Relaxed structures from a DFT study of Ti on Ru's site at the top of the slip by [001] on (110) in RuAl (Pm-3m)

They can include metastable forms and reference structures, such as a clean host or a free molecule. Learned potentials proposed many of the starting structures, and made any amorphous part.

A guest at one site (Al60Ru59Ti, net moment 2.2 μB), relaxed in r2SCAN with the slip held:
120
Lattice="0 8.4377 0 -8.9495 0 0 -1.4916 0 21.4073" pbc="T T T"
Al -4.475 0.001 1.015
Al -1.488 0 1.019
Ru -8.948 2.109 1.041
Ru -5.97 2.109 1.038
Ru -2.979 2.109 1.037
Al -7.463 4.22 1.019
Al -4.475 4.217 1.015
Al -1.488 4.219 1.019
Ru -8.95 6.328 1.031
Ru -5.964 6.328 1.034
Ru -2.985 6.328 1.034
Al -7.463 8.437 1.019
Ru -5.967 0 3.116
Ru -2.982 -0.001 3.117
Al -4.474 2.109 3.132
Ru -8.949 4.222 3.127
Ru -5.967 4.219 3.116
Ru -2.982 4.219 3.117
Al -7.459 6.328 3.147
Al -1.491 6.328 3.148
Ru -8.949 8.435 3.127
Al -7.464 2.109 3.154
Al -1.488 2.109 3.153
Al -4.474 6.328 3.154
Al -7.459 0.003 5.231
Al -1.488 0.003 5.231
Ru -5.948 2.109 5.238
Ru -3.003 2.109 5.24
Al -7.459 4.216 5.231
Al -4.475 4.23 5.218
Al -1.488 4.216 5.231
Al -4.475 8.426 5.218
Ru -8.951 2.109 5.267
Ru -8.95 6.328 5.26
Ru -5.978 6.328 5.254
Ru -2.972 6.328 5.256
Ru -5.959 -0.001 7.328
Al -7.4 2.109 7.303
Al -1.552 2.109 7.307
Ru -5.959 4.22 7.328
Ru -2.989 4.221 7.326
Ru -2.989 8.435 7.326
Ru -8.949 0.056 7.404
Al -4.475 2.109 7.395
Ru -8.949 4.163 7.404
Al -7.467 6.328 7.379
Al -4.477 6.328 7.351
Al -1.482 6.328 7.381
Al -4.474 0.058 9.302
Al -4.474 4.161 9.302
Al -7.377 4.33 9.312
Al -1.573 4.329 9.311
Al -7.377 8.326 9.312
Al -1.573 8.328 9.311
Ti -8.947 2.109 9.602
Ru -6.117 2.109 9.601
Ru -2.837 2.109 9.605
Ru -8.948 6.328 9.61
Ru -5.881 6.328 9.62
Ru -3.069 6.328 9.616
Ru -4.473 4.237 11.743
Ru -4.473 8.42 11.743
Ru -7.441 0.031 11.754
Ru -1.508 0.031 11.753
Ru -7.441 4.188 11.754
Ru -1.508 4.188 11.753
Al -5.95 2.109 12.05
Al -2.997 2.109 12.052
Al -8.95 6.328 12.054
Al -5.983 6.328 12.066
Al -2.969 6.328 12.063
Al -8.953 2.109 12.185
Ru -4.476 2.109 14.036
Al -8.949 4.222 13.962
Al -5.96 4.226 13.969
Al -2.989 4.226 13.97
Ru -7.465 6.328 14.036
Ru -4.475 6.328 14.027
Ru -1.487 6.328 14.033
Al -8.949 8.434 13.962
Al -5.96 8.431 13.969
Al -2.989 8.431 13.97
Ru -7.433 2.109 14.066
Ru -1.517 2.109 14.068
Ru -7.458 0 16.094
Ru -4.475 0 16.096
Ru -1.49 0.001 16.092
Ru -7.458 4.219 16.094
Ru -4.475 4.219 16.096
Ru -1.49 4.218 16.092
Al -8.952 6.328 16.143
Al -5.962 6.328 16.135
Al -2.986 6.328 16.136
Al -8.949 2.109 16.15
Al -5.958 2.109 16.162
Al -2.993 2.109 16.16
Al -8.95 -0.001 18.203
Al -5.966 0.001 18.204
Ru -7.459 2.109 18.249
Ru -1.491 2.109 18.248
Al -8.95 4.22 18.203
Al -5.966 4.218 18.204
Al -2.982 4.22 18.203
Ru -7.457 6.328 18.238
Ru -4.476 6.328 18.239
Ru -1.493 6.328 18.238
Al -2.982 8.436 18.203
Ru -4.474 2.109 18.254
Ru -7.459 -0.001 20.32
Ru -4.474 0 20.321
Al -8.952 2.109 20.347
Al -5.968 2.109 20.349
Al -2.978 2.109 20.349
Ru -7.459 4.219 20.32
Ru -4.474 4.219 20.321
Ru -1.492 4.221 20.319
Al -8.949 6.328 20.34
Al -5.966 6.328 20.34
Al -2.984 6.328 20.34
Ru -1.492 8.436 20.319

A guest at one site (Al60Ru59Ti, net moment 4.3 μB), relaxed in r2SCAN with the slip held:
120
Lattice="0 8.4377 0 -8.9495 0 0 -1.4916 0 21.4073" pbc="T T T"
Al -4.476 0 0.933
Al -7.474 0 0.998
Al -1.476 0 0.998
Ru -8.949 2.117 1.044
Ru -5.966 2.11 1.034
Ru -2.983 2.11 1.034
Al -7.462 4.219 1.02
Al -4.475 4.219 1.031
Al -1.488 4.219 1.021
Ru -8.949 6.32 1.044
Ru -5.966 6.328 1.034
Ru -2.983 6.328 1.034
Ru -5.913 0 3.038
Ru -3.038 0 3.037
Ru -8.95 0 3.115
Ru -8.949 4.219 3.148
Ru -5.992 4.219 3.12
Ru -2.955 4.219 3.122
Al -7.456 2.104 3.163
Al -4.475 2.148 3.165
Al -1.493 2.104 3.163
Al -7.456 6.334 3.163
Al -4.475 6.29 3.165
Al -1.493 6.333 3.163
Al -7.296 0 5.04
Al -1.654 0 5.035
Al -4.475 0 5.203
Al -4.476 4.219 5.209
Ru -5.967 2.117 5.277
Ru -2.982 2.117 5.276
Al -7.467 4.219 5.25
Al -1.481 4.219 5.252
Ru -5.967 6.32 5.277
Ru -2.982 6.321 5.276
Ru -8.949 1.952 5.412
Ru -8.949 6.485 5.412
Ti -8.954 0 7.09
Ru -6.051 0 7.328
Ru -2.891 0 7.327
Al -4.476 2.091 7.395
Al -7.38 2.198 7.445
Al -1.57 2.201 7.443
Ru -8.949 4.219 7.354
Ru -5.937 4.219 7.354
Ru -3.013 4.219 7.354
Al -7.38 6.24 7.445
Al -1.57 6.237 7.443
Al -4.476 6.347 7.395
Al -7.442 0 9.347
Al -4.473 0 9.275
Al -7.451 4.219 9.338
Al -4.475 4.219 9.331
Al -1.497 4.219 9.336
Al -1.506 0 9.35
Ru -8.952 2.074 9.589
Ru -5.952 2.104 9.631
Ru -2.997 2.104 9.627
Ru -5.952 6.334 9.631
Ru -2.997 6.333 9.627
Ru -8.952 6.364 9.589
Ru -4.474 0 11.733
Ru -7.464 0 11.772
Ru -1.485 0 11.774
Ru -7.438 4.219 11.778
Ru -4.477 4.219 11.761
Ru -1.507 4.219 11.777
Al -8.949 2.123 12.046
Al -8.949 6.315 12.046
Al -5.964 2.105 12.069
Al -2.988 2.107 12.067
Al -5.964 6.333 12.069
Al -2.988 6.331 12.067
Al -8.948 0 13.983
Al -5.965 0 13.978
Al -2.985 0 13.976
Ru -7.46 2.11 14.027
Ru -4.475 2.108 14.033
Ru -1.49 2.11 14.026
Al -8.948 4.219 13.979
Al -5.963 4.219 13.989
Al -2.986 4.219 13.987
Ru -7.46 6.328 14.027
Ru -4.475 6.329 14.033
Ru -1.49 6.328 14.026
Ru -7.458 0 16.093
Ru -4.474 0 16.091
Ru -1.492 0 16.091
Al -8.949 2.109 16.135
Al -5.969 2.109 16.138
Al -2.981 2.11 16.136
Ru -7.459 4.219 16.097
Ru -4.475 4.219 16.099
Ru -1.49 4.219 16.094
Al -8.949 6.328 16.135
Al -5.969 6.328 16.138
Al -2.981 6.328 16.136
Al -8.954 0 18.19
Al -5.966 0 18.193
Al -2.979 0 18.19
Ru -7.46 2.11 18.24
Ru -4.473 2.11 18.24
Ru -1.491 2.111 18.238
Al -8.949 4.219 18.203
Al -5.967 4.219 18.204
Al -2.982 4.219 18.202
Ru -7.46 6.328 18.24
Ru -4.473 6.327 18.24
Ru -1.491 6.326 18.238
Ru -7.468 0 20.297
Ru -4.466 0 20.297
Ru -1.492 0 20.307
Al -8.955 2.111 20.346
Al -5.966 2.11 20.339
Al -2.978 2.111 20.346
Ru -7.456 4.219 20.32
Ru -4.476 4.219 20.321
Ru -1.492 4.219 20.315
Al -8.955 6.326 20.346
Al -5.966 6.328 20.339
Al -2.978 6.327 20.346

A guest at one site (Al60Ru59Ti, net moment 4.7 μB), relaxed in r2SCAN with the slip held:
120
Lattice="0 8.4377 0 -8.9495 0 0 -1.4916 0 21.4073" pbc="T T T"
Al -7.466 0.003 1.03
Al -1.484 0.002 1.031
Ru -8.95 2.109 1.01
Ru -5.936 2.109 0.993
Ru -3.013 2.109 0.992
Al -7.466 4.216 1.03
Al -4.475 4.237 1.013
Al -1.484 4.217 1.031
Ru -8.948 6.328 1.043
Ru -5.979 6.328 1.024
Ru -2.97 6.328 1.024
Al -4.475 8.42 1.013
Al -7.396 2.109 3.027
Al -1.556 2.109 3.027
Ru -5.959 0.002 3.117
Ru -2.99 0.002 3.116
Ru -5.959 4.217 3.117
Ru -2.99 4.216 3.116
Al -4.475 6.328 3.111
Ru -8.949 0.065 3.202
Al -4.475 2.109 3.167
Ru -8.949 4.154 3.202
Al -7.458 6.328 3.152
Al -1.491 6.328 3.152
Al -4.474 0.063 5.225
Al -4.474 4.156 5.225
Al -7.372 4.348 5.218
Al -1.577 4.349 5.217
Al -7.372 8.308 5.218
Al -1.577 8.308 5.217
Ti -8.952 2.109 5.338
Ru -6.135 2.109 5.27
Ru -2.814 2.109 5.269
Ru -8.949 6.328 5.274
Ru -5.894 6.328 5.267
Ru -3.055 6.328 5.267
Ru -8.949 0.115 7.248
Ru -8.949 4.104 7.248
Ru -5.963 -0.001 7.346
Ru -5.963 4.22 7.346
Ru -2.986 4.221 7.346
Ru -2.986 8.435 7.346
Al -4.474 2.109 7.367
Al -7.471 6.328 7.376
Al -4.476 6.328 7.43
Al -1.479 6.328 7.375
Al -7.352 2.109 7.557
Al -1.599 2.109 7.555
Al -7.472 4.221 9.303
Al -4.474 4.242 9.318
Al -1.477 4.221 9.302
Al -7.472 8.436 9.303
Al -4.474 8.414 9.318
Al -1.477 8.436 9.302
Ru -8.952 2.109 9.626
Ru -8.951 6.328 9.625
Ru -5.998 6.328 9.611
Ru -2.951 6.328 9.61
Ru -5.917 2.109 9.654
Ru -3.032 2.109 9.65
Ru -7.458 -0.001 11.752
Ru -4.476 0.007 11.758
Ru -1.489 0 11.751
Ru -7.458 4.219 11.752
Ru -4.476 4.212 11.758
Ru -1.489 4.219 11.751
Al -8.949 2.109 12.064
Al -5.973 2.109 12.08
Al -2.979 2.109 12.078
Al -8.95 6.328 12.059
Al -5.963 6.328 12.054
Al -2.987 6.328 12.054
Al -5.967 0 13.98
Al -2.982 -0.001 13.978
Ru -7.462 2.109 14.032
Ru -4.475 2.109 14.034
Ru -1.489 2.109 14.031
Al -8.948 4.221 13.977
Al -5.967 4.219 13.98
Al -2.982 4.219 13.978
Ru -7.457 6.328 14.022
Ru -4.475 6.328 14.024
Ru -1.494 6.328 14.021
Al -8.948 8.436 13.977
Ru -4.474 0 16.095
Al -8.952 2.109 16.134
Al -5.968 2.109 16.133
Al -2.98 2.109 16.132
Ru -7.459 4.22 16.095
Ru -4.474 4.219 16.095
Ru -1.491 4.221 16.092
Al -8.95 6.328 16.129
Al -5.966 6.328 16.134
Al -2.983 6.328 16.131
Ru -7.459 8.436 16.095
Ru -1.491 8.435 16.092
Al -8.953 -0.001 18.203
Al -5.966 0 18.202
Al -2.979 0 18.203
Ru -7.463 2.109 18.227
Ru -4.471 2.109 18.226
Ru -1.491 2.109 18.232
Al -8.953 4.22 18.203
Al -5.966 4.219 18.202
Al -2.979 4.219 18.203
Ru -7.459 6.328 18.237
Ru -4.474 6.328 18.238
Ru -1.492 6.328 18.231
Al -8.953 2.109 20.328
Al -5.966 2.109 20.298
Al -2.98 2.109 20.327
Ru -7.461 4.22 20.316
Ru -4.472 4.221 20.316
Ru -1.492 4.223 20.321
Al -8.957 6.328 20.34
Al -5.967 6.328 20.34
Al -2.974 6.328 20.341
Ru -7.461 8.436 20.316
Ru -4.472 8.435 20.316
Ru -1.492 8.434 20.321

A guest at one site (Al60Ru59Ti, net moment 5 μB), relaxed in r2SCAN with the slip held:
120
Lattice="0 8.4377 0 -8.9495 0 0 -1.4916 0 21.4073" pbc="T T T"
Al -7.365 0 0.864
Al -1.586 0 0.864
Al -4.475 0 1.026
Ru -5.961 2.11 1.037
Ru -2.988 2.11 1.037
Al -7.469 4.219 1.025
Al -4.476 4.219 0.965
Al -1.481 4.219 1.025
Ru -5.961 6.328 1.037
Ru -2.988 6.328 1.037
Ru -8.949 2.003 1.136
Ru -8.949 6.434 1.136
Ti -8.949 0 3.073
Ru -6.136 0 3.119
Ru -2.812 0 3.122
Ru -8.949 4.219 3.127
Ru -5.889 4.219 3.12
Ru -3.061 4.219 3.12
Al -4.475 2.042 3.163
Al -7.375 2.238 3.169
Al -1.575 2.238 3.168
Al -7.375 6.2 3.169
Al -1.575 6.2 3.168
Al -4.475 6.396 3.163
Al -4.474 0 5.218
Ru -8.95 2.042 5.195
Al -7.453 4.219 5.228
Al -1.496 4.219 5.227
Ru -8.95 6.396 5.195
Ru -5.959 2.107 5.277
Ru -2.991 2.107 5.277
Al -4.475 4.219 5.27
Ru -5.959 6.331 5.277
Ru -2.991 6.33 5.277
Al -7.392 0 5.352
Al -1.556 0 5.354
Ru -8.95 4.219 7.327
Ru -8.948 0 7.367
Ru -5.946 0 7.383
Ru -3.003 0 7.383
Al -7.462 2.109 7.376
Al -4.475 2.118 7.397
Al -1.488 2.108 7.376
Ru -5.973 4.219 7.353
Ru -2.976 4.219 7.351
Al -7.462 6.329 7.376
Al -4.475 6.319 7.397
Al -1.488 6.33 7.376
Al -7.457 0 9.324
Al -4.475 0 9.35
Al -1.49 0 9.323
Al -7.465 4.219 9.304
Al -4.473 4.219 9.312
Al -1.486 4.219 9.303
Ru -8.95 2.116 9.612
Ru -5.971 2.115 9.624
Ru -2.979 2.113 9.623
Ru -8.95 6.322 9.612
Ru -5.971 6.323 9.624
Ru -2.979 6.325 9.623
Ru -7.455 4.219 11.746
Ru -1.489 4.219 11.742
Ru -7.46 0 11.757
Ru -4.475 0 11.774
Ru -1.491 0 11.757
Ru -4.478 4.219 11.752
Al -8.949 2.111 12.056
Al -5.967 2.109 12.063
Al -2.983 2.112 12.062
Al -8.949 6.327 12.056
Al -5.967 6.328 12.063
Al -2.983 6.326 12.062
Al -8.952 0 13.967
Al -5.969 0 13.972
Al -2.977 0 13.97
Ru -7.46 2.112 14.028
Ru -4.475 2.111 14.029
Ru -1.491 2.113 14.025
Al -8.948 4.219 13.967
Al -5.966 4.219 13.972
Al -2.983 4.219 13.968
Ru -7.46 6.326 14.028
Ru -4.475 6.327 14.029
Ru -1.491 6.325 14.025
Ru -7.464 0 16.078
Ru -4.47 0 16.077
Ru -1.49 0 16.082
Al -8.954 2.11 16.137
Al -5.967 2.11 16.136
Al -2.979 2.109 16.137
Ru -7.457 4.219 16.09
Ru -4.475 4.219 16.091
Ru -1.492 4.219 16.081
Al -8.954 6.327 16.137
Al -5.967 6.328 16.136
Al -2.979 6.328 16.137
Al -5.965 0 18.143
Al -8.958 0 18.183
Al -2.975 0 18.181
Ru -7.46 2.11 18.238
Ru -4.473 2.111 18.238
Ru -1.492 2.114 18.239
Al -8.958 4.219 18.196
Al -5.966 4.219 18.204
Al -2.974 4.219 18.198
Ru -7.46 6.327 18.238
Ru -4.473 6.327 18.238
Ru -1.492 6.323 18.239
Ru -7.419 0 20.259
Ru -4.514 0 20.259
Ru -1.493 0 20.294
Al -5.966 2.135 20.343
Ru -7.48 4.219 20.305
Ru -4.455 4.219 20.306
Ru -1.491 4.219 20.328
Al -5.966 6.303 20.343
Al -8.958 2.107 20.354
Al -2.974 2.108 20.354
Al -8.958 6.331 20.354
Al -2.974 6.329 20.354

A guest at one site (Al60Ru59Ti, net moment 4.6 μB), relaxed in r2SCAN with the slip held:
120
Lattice="0 8.4377 0 -8.9495 0 0 -1.4916 0 21.4073" pbc="T T T"
Al -4.475 0.062 1.016
Ru -6.123 2.109 1.042
Ru -2.821 2.109 1.042
Al -4.475 4.157 1.016
Al -7.378 4.343 1.007
Al -1.572 4.346 1.007
Ru -8.949 6.328 1.041
Ru -5.895 6.328 1.039
Ru -3.055 6.328 1.038
Al -7.378 8.313 1.007
Al -1.572 8.311 1.007
Ti -8.953 2.109 1.105
Ru -8.949 0.113 3.028
Ru -8.949 4.106 3.028
Ru -5.962 4.222 3.126
Ru -2.987 4.222 3.126
Al -1.48 6.328 3.149
Ru -5.962 8.435 3.126
Ru -2.987 8.434 3.126
Al -4.475 2.109 3.151
Al -7.47 6.328 3.15
Al -4.475 6.328 3.205
Al -7.355 2.109 3.314
Al -1.595 2.109 3.316
Al -7.461 0.005 5.221
Al -1.488 0.005 5.222
Al -7.461 4.214 5.221
Al -4.475 4.248 5.229
Al -1.488 4.214 5.222
Al -4.475 8.409 5.229
Ru -8.949 2.109 5.291
Ru -5.922 2.109 5.328
Ru -3.028 2.109 5.329
Ru -8.95 6.328 5.26
Ru -5.988 6.328 5.281
Ru -2.962 6.328 5.28
Ru -2.982 0 7.343
Ru -8.949 4.227 7.34
Ru -5.966 4.22 7.344
Ru -2.982 4.219 7.343
Ru -8.949 8.429 7.34
Ru -5.966 8.437 7.344
Al -7.466 2.109 7.4
Al -1.484 2.109 7.401
Al -7.462 6.328 7.392
Al -4.475 6.328 7.385
Al -1.489 6.328 7.391
Al -4.476 2.109 7.454
Al -7.46 4.221 9.307
Al -4.474 4.221 9.312
Al -1.489 4.22 9.306
Al -7.46 8.435 9.307
Al -4.474 8.436 9.312
Al -1.489 8.436 9.306
Ru -8.948 2.109 9.614
Ru -5.977 2.109 9.624
Ru -2.974 2.109 9.624
Ru -8.952 6.328 9.616
Ru -5.967 6.328 9.617
Ru -2.983 6.328 9.615
Ru -7.458 0 11.747
Ru -7.458 4.219 11.747
Ru -1.491 4.22 11.746
Ru -1.491 8.436 11.746
Ru -4.474 0.001 11.752
Ru -4.474 4.218 11.752
Al -8.953 2.109 12.052
Al -5.966 2.109 12.057
Al -2.981 2.109 12.056
Al -8.948 6.328 12.055
Al -5.968 6.328 12.056
Al -2.985 6.328 12.054
Al -8.952 -0.001 13.971
Al -5.967 0.001 13.972
Al -2.98 0 13.973
Ru -7.462 2.109 14.016
Ru -4.472 2.109 14.016
Ru -1.491 2.109 14.019
Al -8.952 4.219 13.971
Al -5.967 4.218 13.972
Al -2.98 4.219 13.973
Ru -7.458 6.328 14.022
Ru -4.476 6.328 14.021
Ru -1.492 6.328 14.016
Al -8.953 2.109 16.122
Al -5.966 2.109 16.094
Al -2.98 2.109 16.122
Ru -7.46 4.22 16.088
Ru -4.473 4.221 16.088
Ru -1.491 4.222 16.089
Al -8.956 6.328 16.129
Al -5.967 6.328 16.133
Al -2.977 6.328 16.129
Ru -7.46 8.436 16.088
Ru -4.473 8.436 16.088
Ru -1.491 8.434 16.089
Al -8.957 0.003 18.209
Al -2.974 0.002 18.209
Ru -7.427 2.109 18.198
Ru -4.506 2.109 18.197
Ru -1.492 2.109 18.211
Al -8.957 4.216 18.209
Al -5.966 4.238 18.196
Al -2.974 4.216 18.209
Ru -7.474 6.328 18.224
Ru -4.46 6.328 18.224
Ru -1.492 6.328 18.234
Al -5.966 8.418 18.196
Al -8.891 2.109 20.223
Al -3.041 2.109 20.221
Ru -7.452 0.002 20.311
Ru -4.481 0.002 20.311
Ru -7.452 4.217 20.311
Ru -4.481 4.217 20.311
Al -8.955 6.328 20.339
Al -5.967 6.328 20.297
Al -2.977 6.328 20.338
Ru -1.492 0.067 20.392
Al -5.965 2.109 20.358
Ru -1.492 4.152 20.392
